Relaxed structures: BaBr2

A uniaxial stress strained BaBr2 along [1-100]. Positive strain is tensile. The atoms and the rest of the lattice relaxed, so that the only stress is the imposed one.

BaBr2 (P-62m), relaxed in LDA (GPAW):
{"group": "P-62m", "cell": {"a": 8.321, "c": 4.715}, "sites": [["Ba", "1a", 0, 0, 0], ["Ba", "2d", "1/3", "2/3", 0.5], ["Br", "3f", 0, 0.409, 0], ["Br", "3g", 0, 0.7434, 0.5]]}

BaBr2 (P-62m), relaxed in TM (VASP):
{"group": "P-62m", "cell": {"a": 8.47, "c": 4.812}, "sites": [["Ba", "1a", 0, 0, 0], ["Ba", "2d", "1/3", "2/3", 0.5], ["Br", "3f", 0, 0.4095, 0], ["Br", "3g", 0, 0.7439, 0.5]]}

BaBr2 (P-62m), -3% uniaxial strain along [1-100], relaxed in r2SCAN (our DFT code):
{"group": "Amm2", "cell": {"a": 4.928, "b": 14.353, "c": 8.665}, "sites": [["Ba", "2a", 0, 0, 0.0036], ["Ba", "4e", 0.5, 0.1665, 0.5048], ["Br", "2a", 0, 0, 0.59], ["Br", "2b", 0.5, 0, 0.2564], ["Br", "4d", 0, 0.207, 0.1992], ["Br", "4e", 0.5, 0.1271, 0.871]]}

BaBr2 (P-62m), -3% uniaxial strain along [1-100], relaxed in PBEsol (our DFT code):
{"group": "Amm2", "cell": {"a": 4.837, "b": 14.109, "c": 8.517}, "sites": [["Ba", "2a", 0, 0, 0.0035], ["Ba", "4e", 0.5, 0.1665, 0.5045], ["Br", "2a", 0, 0, 0.5904], ["Br", "2b", 0.5, 0, 0.2559], ["Br", "4d", 0, 0.2069, 0.1997], ["Br", "4e", 0.5, 0.1269, 0.8709]]}

BaBr2 (P-62m), -3% uniaxial strain along [1-100], relaxed in LDA (GPAW):
{"group": "Amm2", "cell": {"a": 4.767, "b": 13.979, "c": 8.423}, "sites": [["Ba", "2a", 0, 0, 0.003], ["Ba", "4e", 0.5, 0.1664, 0.5035], ["Br", "2a", 0, 0, 0.5905], ["Br", "2b", 0.5, 0, 0.255], ["Br", "4d", 0, 0.2065, 0.202], ["Br", "4e", 0.5, 0.1268, 0.8703]]}

BaBr2 (P-62m), -3% uniaxial strain along [1-100], relaxed in TM (VASP):
{"group": "Amm2", "cell": {"a": 4.866, "b": 14.23, "c": 8.562}, "sites": [["Ba", "2a", 0, 0, 0.0027], ["Ba", "4e", 0.5, 0.1665, 0.5033], ["Br", "2a", 0, 0, 0.5898], ["Br", "2b", 0.5, 0, 0.2547], ["Br", "4d", 0, 0.2066, 0.2023], ["Br", "4e", 0.5, 0.1267, 0.8708]]}

BaBr2 (P-62m), -1.5% uniaxial strain along [1-100], relaxed in r2SCAN (our DFT code):
{"group": "Amm2", "cell": {"a": 4.904, "b": 14.575, "c": 8.6}, "sites": [["Ba", "2a", 0, 0, 0.0018], ["Ba", "4e", 0.5, 0.1666, 0.5022], ["Br", "2a", 0, 0, 0.5904], ["Br", "2b", 0.5, 0, 0.2564], ["Br", "4d", 0, 0.2057, 0.2022], ["Br", "4e", 0.5, 0.1276, 0.8713]]}

BaBr2 (P-62m), -1.5% uniaxial strain along [1-100], relaxed in PBEsol (our DFT code):
{"group": "Amm2", "cell": {"a": 4.813, "b": 14.327, "c": 8.453}, "sites": [["Ba", "2a", 0, 0, 0.0018], ["Ba", "4e", 0.5, 0.1666, 0.5021], ["Br", "2a", 0, 0, 0.5906], ["Br", "2b", 0.5, 0, 0.2561], ["Br", "4d", 0, 0.2056, 0.2024], ["Br", "4e", 0.5, 0.1275, 0.8713]]}

BaBr2 (P-62m), -1.5% uniaxial strain along [1-100], relaxed in LDA (GPAW):
{"group": "Amm2", "cell": {"a": 4.741, "b": 14.195, "c": 8.37}, "sites": [["Ba", "2a", 0, 0, 0.0015], ["Ba", "4e", 0.5, 0.1666, 0.5016], ["Br", "2a", 0, 0, 0.5908], ["Br", "2b", 0.5, 0, 0.2558], ["Br", "4d", 0, 0.2055, 0.2033], ["Br", "4e", 0.5, 0.1275, 0.871]]}

BaBr2 (P-62m), -1.5% uniaxial strain along [1-100], relaxed in TM (VASP):
{"group": "Amm2", "cell": {"a": 4.838, "b": 14.45, "c": 8.514}, "sites": [["Ba", "2a", 0, 0, 0.0014], ["Ba", "4e", 0.5, 0.1666, 0.5016], ["Br", "2a", 0, 0, 0.5901], ["Br", "2b", 0.5, 0, 0.2554], ["Br", "4d", 0, 0.2056, 0.2036], ["Br", "4e", 0.5, 0.1274, 0.8714]]}

BaBr2 (P-62m), +1.5% uniaxial strain along [1-100], relaxed in r2SCAN (our DFT code):
{"group": "Amm2", "cell": {"a": 4.861, "b": 15.019, "c": 8.493}, "sites": [["Ba", "2a", 0, 0, 0.0018], ["Ba", "4e", 0.5, 0.1666, 0.5019], ["Br", "2a", 0, 0, 0.4089], ["Br", "2b", 0.5, 0, 0.7433], ["Br", "4d", 0, 0.2037, 0.7932], ["Br", "4e", 0.5, 0.129, 0.1278]]}

BaBr2 (P-62m), +1.5% uniaxial strain along [1-100], relaxed in PBEsol (our DFT code):
{"group": "Amm2", "cell": {"a": 4.768, "b": 14.764, "c": 8.348}, "sites": [["Ba", "2a", 0, 0, 0.0018], ["Ba", "4e", 0.5, 0.1666, 0.5018], ["Br", "2a", 0, 0, 0.4088], ["Br", "2b", 0.5, 0, 0.7433], ["Br", "4d", 0, 0.2036, 0.7936], ["Br", "4e", 0.5, 0.129, 0.1276]]}

BaBr2 (P-62m), +1.5% uniaxial strain along [1-100], relaxed in LDA (GPAW):
{"group": "Amm2", "cell": {"a": 4.691, "b": 14.628, "c": 8.276}, "sites": [["Ba", "2a", 0, 0, 0.0016], ["Ba", "4e", 0.5, 0.1667, 0.5015], ["Br", "2a", 0, 0, 0.4088], ["Br", "2b", 0.5, 0, 0.7427], ["Br", "4d", 0, 0.2037, 0.7945], ["Br", "4e", 0.5, 0.1291, 0.1275]]}

BaBr2 (P-62m), +1.5% uniaxial strain along [1-100], relaxed in TM (VASP):
{"group": "Amm2", "cell": {"a": 4.787, "b": 14.891, "c": 8.428}, "sites": [["Ba", "2a", 0, 0, 0.0015], ["Ba", "4e", 0.5, 0.1667, 0.5014], ["Br", "2a", 0, 0, 0.4092], ["Br", "2b", 0.5, 0, 0.7433], ["Br", "4d", 0, 0.204, 0.7941], ["Br", "4e", 0.5, 0.1288, 0.1274]]}

BaBr2 (P-62m), +3% uniaxial strain along [1-100], relaxed in r2SCAN (our DFT code):
{"group": "Amm2", "cell": {"a": 4.842, "b": 15.241, "c": 8.447}, "sites": [["Ba", "2a", 0, 0, 0.0037], ["Ba", "4e", 0.5, 0.1665, 0.5036], ["Br", "2a", 0, 0, 0.4088], ["Br", "2b", 0.5, 0, 0.7433], ["Br", "4d", 0, 0.2028, 0.7911], ["Br", "4e", 0.5, 0.1297, 0.1274]]}

BaBr2 (P-62m), +3% uniaxial strain along [1-100], relaxed in PBEsol (our DFT code):
{"group": "Amm2", "cell": {"a": 4.749, "b": 14.982, "c": 8.303}, "sites": [["Ba", "2a", 0, 0, 0.0037], ["Ba", "4e", 0.5, 0.1665, 0.5035], ["Br", "2a", 0, 0, 0.4087], ["Br", "2b", 0.5, 0, 0.7431], ["Br", "4d", 0, 0.2028, 0.7918], ["Br", "4e", 0.5, 0.1298, 0.127]]}

BaBr2 (P-62m), +3% uniaxial strain along [1-100], relaxed in LDA (GPAW):
{"group": "Amm2", "cell": {"a": 4.669, "b": 14.844, "c": 8.234}, "sites": [["Ba", "2a", 0, 0, 0.0032], ["Ba", "4e", 0.5, 0.1666, 0.5028], ["Br", "2a", 0, 0, 0.4087], ["Br", "2b", 0.5, 0, 0.7421], ["Br", "4d", 0, 0.203, 0.7935], ["Br", "4e", 0.5, 0.13, 0.1266]]}

BaBr2 (P-62m), +3% uniaxial strain along [1-100], relaxed in TM (VASP):
{"group": "Amm2", "cell": {"a": 4.764, "b": 15.111, "c": 8.39}, "sites": [["Ba", "2a", 0, 0, 0.0031], ["Ba", "4e", 0.5, 0.1666, 0.5026], ["Br", "2a", 0, 0, 0.409], ["Br", "2b", 0.5, 0, 0.7428], ["Br", "4d", 0, 0.2033, 0.7931], ["Br", "4e", 0.5, 0.1296, 0.1268]]}

BaBr2 (P-62m), +3% uniaxial strain along [1-100], other dimensions held, relaxed in r2SCAN (our DFT code):
{"group": "Amm2", "cell": {"a": 4.882, "b": 15.241, "c": 8.543}, "sites": [["Ba", "2a", 0, 0, 0.003], ["Ba", "4e", 0.5, 0.1664, 0.5031], ["Br", "2a", 0, 0, 0.4085], ["Br", "2b", 0.5, 0, 0.7434], ["Br", "4d", 0, 0.2028, 0.7913], ["Br", "4e", 0.5, 0.1295, 0.1281]]}

BaBr2 (P-62m), +3% uniaxial strain along [1-100], other dimensions held, relaxed in PBEsol (our DFT code):
{"group": "Amm2", "cell": {"a": 4.79, "b": 14.982, "c": 8.398}, "sites": [["Ba", "2a", 0, 0, 0.0029], ["Ba", "4e", 0.5, 0.1665, 0.503], ["Br", "2a", 0, 0, 0.4084], ["Br", "2b", 0.5, 0, 0.7433], ["Br", "4d", 0, 0.2027, 0.7919], ["Br", "4e", 0.5, 0.1296, 0.1278]]}

BaBr2 (P-62m), +3% uniaxial strain along [1-100], other dimensions held, relaxed in LDA (GPAW):
{"group": "Amm2", "cell": {"a": 4.715, "b": 14.844, "c": 8.321}, "sites": [["Ba", "2a", 0, 0, 0.0026], ["Ba", "4e", 0.5, 0.1666, 0.5024], ["Br", "2a", 0, 0, 0.4084], ["Br", "2b", 0.5, 0, 0.7425], ["Br", "4d", 0, 0.203, 0.7934], ["Br", "4e", 0.5, 0.1297, 0.1274]]}

BaBr2 (P-62m), +3% uniaxial strain along [1-100], other dimensions held, relaxed in TM (VASP):
{"group": "Amm2", "cell": {"a": 4.812, "b": 15.111, "c": 8.47}, "sites": [["Ba", "2a", 0, 0, 0.0025], ["Ba", "4e", 0.5, 0.1666, 0.5023], ["Br", "2a", 0, 0, 0.4089], ["Br", "2b", 0.5, 0, 0.7432], ["Br", "4d", 0, 0.2034, 0.7931], ["Br", "4e", 0.5, 0.1293, 0.1274]]}
